Relaxed structures: P6/mmm LaZn5(0001) on Im-3m Ta(110)

3 cells of LaZn5(0001) on 10 of Ta(110), with [11-20] along [1-13]; the film is strained by +1.5% and −0.6% in the plane and −0.3% along its normal. The learned potential PET-MAD placed the film on the substrate, for up to three pairs of terminations. DFT then relaxed up to 6 Å on each side of the interface, with the rest of the substrate held and the rest of the film rigid, and the same atoms of each slab alone.

The strained slab of P6/mmm LaZn5(0001) alone (9 La and 45 Zn atoms), relaxed in r2SCAN+rVV10:
54
Lattice="0.9509 5.3791 0 -14.2635 0 0 0 0 24" pbc="T T F"
Zn -11.459 0.36 6.749
Zn -4.327 0.36 6.747
Zn -1.791 1.257 6.735
Zn -13.519 2.153 6.747
Zn -6.387 2.153 6.749
Zn -10.983 3.05 6.735
Zn -8.447 3.946 6.747
Zn -1.316 3.946 6.749
Zn -5.911 4.843 6.735
La -8.923 1.256 8.742
La -3.852 3.049 8.742
La -13.044 4.842 8.742
Zn -2.82 0.1 8.905
Zn -5.834 0.62 8.905
Zn -12.012 1.893 8.905
Zn -0.762 2.413 8.905
Zn -6.94 3.686 8.905
Zn -9.954 4.206 8.905
Zn -11.458 0.36 10.942
Zn -6.387 2.153 10.942
Zn -1.315 3.946 10.942
Zn -4.327 0.36 10.975
Zn -1.791 1.257 10.968
Zn -13.519 2.154 10.975
Zn -10.983 3.05 10.968
Zn -8.447 3.947 10.975
Zn -5.912 4.843 10.968
La -8.922 1.258 13.037
La -3.851 3.051 13.037
La -13.043 4.845 13.037
Zn -2.801 0.07 13.051
Zn -5.852 0.645 13.052
Zn -11.993 1.864 13.051
Zn -0.781 2.438 13.052
Zn -6.922 3.657 13.051
Zn -9.973 4.232 13.052
Zn -11.461 0.361 15.14
Zn -4.326 0.356 15.132
Zn -1.792 1.26 15.128
Zn -13.518 2.149 15.132
Zn -6.389 2.154 15.14
Zn -10.984 3.053 15.128
Zn -8.446 3.942 15.132
Zn -1.318 3.947 15.14
Zn -5.913 4.846 15.128
Zn -2.801 0.09 17.215
Zn -5.847 0.631 17.214
La -8.922 1.257 17.185
Zn -11.993 1.883 17.215
Zn -0.776 2.425 17.214
La -3.851 3.05 17.185
Zn -6.922 3.676 17.215
Zn -9.968 4.218 17.214
La -13.043 4.843 17.185

The interface (9 La, 50 Ta and 45 Zn atoms), relaxed in r2SCAN+rVV10:
104
Lattice="0.9509 5.3791 0 -14.2635 0 0 0 0 35.84" pbc="T T F"
Ta -12.361 2.687 6.893
Ta -9.508 2.687 6.893
Ta -6.656 2.687 6.893
Ta -3.803 2.687 6.893
Ta -0.95 2.687 6.893
Ta -10.459 5.377 6.893
Ta -7.607 5.377 6.893
Ta -4.754 5.377 6.893
Ta -1.901 5.377 6.893
Ta 0.952 5.377 6.893
Ta -13.312 1.344 9.098
Ta -10.46 1.344 9.098
Ta -7.607 1.344 9.098
Ta -4.754 1.344 9.098
Ta -1.902 1.344 9.098
Ta -11.411 4.034 9.098
Ta -8.558 4.034 9.098
Ta -5.705 4.034 9.098
Ta -2.852 4.034 9.098
Ta 0 4.034 9.098
Ta -11.411 0 11.463
Ta -8.558 0 11.463
Ta -5.705 0 11.463
Ta -2.853 0 11.463
Ta 0 0 11.463
Ta -12.362 2.69 11.463
Ta -9.509 2.69 11.463
Ta -6.656 2.69 11.463
Ta -3.804 2.69 11.463
Ta -0.951 2.69 11.463
Ta -13.32 1.335 13.773
Ta -1.899 1.315 13.782
Ta -10.468 1.37 13.773
Ta -7.609 1.352 13.771
Ta -4.744 1.354 13.777
Ta -11.405 4.047 13.773
Ta -5.718 4.024 13.777
Ta -2.853 4.027 13.771
Ta 0.006 4.011 13.773
Ta -8.562 4.065 13.782
Ta -4.757 5.377 16.04
Ta -8.519 0.015 16.059
Ta -11.386 0.076 16.061
Ta -0.959 2.633 16.054
Ta -12.363 2.69 16.062
Ta -6.67 2.671 16.052
Ta -3.795 2.705 16.051
Ta -9.505 2.751 16.053
Ta 0.925 5.307 16.059
Ta -1.946 5.363 16.058
Zn -1.59 0.896 18.341
Zn -4.719 1.267 18.314
Zn -5.734 4.09 18.315
Zn -8.874 4.457 18.342
Zn -10.898 2.341 18.424
Zn 0.44 2.957 18.431
La -7.814 1.603 18.904
La -2.641 3.749 18.902
La -11.891 5.342 18.889
Zn -3.142 1.009 20.606
Zn -0.63 1.838 20.633
Zn -5.23 2.674 20.593
Zn -9.834 3.492 20.631
Zn -7.318 4.337 20.606
Zn -4.754 5.362 20.596
Zn -10.319 0.792 20.652
Zn -12.363 2.657 20.652
Zn -0.143 4.538 20.659
Zn -1.645 0.651 22.725
Zn -4.691 1.206 22.704
Zn -10.83 2.375 22.732
Zn 0.367 2.952 22.733
Zn -5.77 4.135 22.704
Zn -8.818 4.688 22.723
La -11.888 5.352 22.75
La -7.776 1.715 22.751
La -2.686 3.626 22.752
Zn -10.301 0.875 24.826
Zn -3.172 0.872 24.815
Zn -0.636 1.772 24.816
Zn -12.364 2.666 24.815
Zn -5.23 2.668 24.826
Zn -9.828 3.565 24.816
Zn -7.293 4.458 24.815
Zn -0.158 4.462 24.826
Zn -4.756 5.358 24.816
Zn -1.65 0.598 26.855
Zn -4.695 1.151 26.855
La -7.765 1.773 26.934
Zn -10.842 2.391 26.855
Zn 0.377 2.944 26.855
La -2.694 3.566 26.934
Zn -5.77 4.184 26.855
Zn -8.815 4.737 26.855
La -11.886 5.359 26.934
Zn -10.301 0.873 28.988
Zn -3.174 0.879 29.016
Zn -0.637 1.766 29.013
Zn -12.366 2.672 29.016
Zn -5.23 2.666 28.988
Zn -9.829 3.559 29.013
Zn -7.295 4.465 29.016
Zn -0.158 4.459 28.988
Zn -4.758 5.352 29.013

The strained slab of P6/mmm LaZn5(0001) alone (9 La and 45 Zn atoms), relaxed in r2SCAN+rVV10:
54
Lattice="0.9509 5.3791 0 -14.2635 0 0 0 0 24" pbc="T T F"
Zn -1.666 0.603 6.727
Zn -4.686 1.145 6.728
Zn -10.858 2.396 6.727
Zn 0.386 2.938 6.728
Zn -5.786 4.189 6.727
Zn -8.806 4.731 6.728
La -7.772 1.77 6.79
La -2.7 3.563 6.79
La -11.892 5.357 6.79
Zn -10.307 0.874 8.837
Zn -0.64 1.77 8.84
Zn -5.236 2.667 8.837
Zn -9.832 3.563 8.84
Zn -0.165 4.46 8.837
Zn -4.761 5.357 8.84
Zn -3.176 0.873 8.859
Zn -12.368 2.666 8.859
Zn -7.296 4.459 8.859
Zn -1.644 0.591 10.926
Zn -4.708 1.156 10.926
La -7.772 1.77 10.928
Zn -10.836 2.384 10.926
Zn 0.364 2.949 10.926
La -2.701 3.563 10.928
Zn -5.764 4.178 10.926
Zn -8.829 4.742 10.926
La -11.893 5.356 10.928
Zn -10.306 0.874 13.024
Zn -3.177 0.871 13.014
Zn -0.641 1.771 13.014
Zn -12.369 2.664 13.014
Zn -5.234 2.667 13.024
Zn -9.833 3.564 13.014
Zn -7.297 4.457 13.014
Zn -0.163 4.46 13.024
Zn -4.761 5.357 13.014
Zn -1.655 0.597 15.054
Zn -4.699 1.15 15.053
La -7.77 1.772 15.133
Zn -10.847 2.39 15.054
Zn 0.372 2.943 15.053
La -2.699 3.565 15.133
Zn -5.775 4.183 15.054
Zn -8.82 4.736 15.053
La -11.891 5.358 15.133
Zn -10.306 0.872 17.186
Zn -3.179 0.878 17.214
Zn -0.642 1.764 17.211
Zn -12.371 2.671 17.214
Zn -5.235 2.665 17.186
Zn -9.834 3.557 17.211
Zn -7.3 4.464 17.214
Zn -0.163 4.458 17.186
Zn -4.763 5.351 17.211
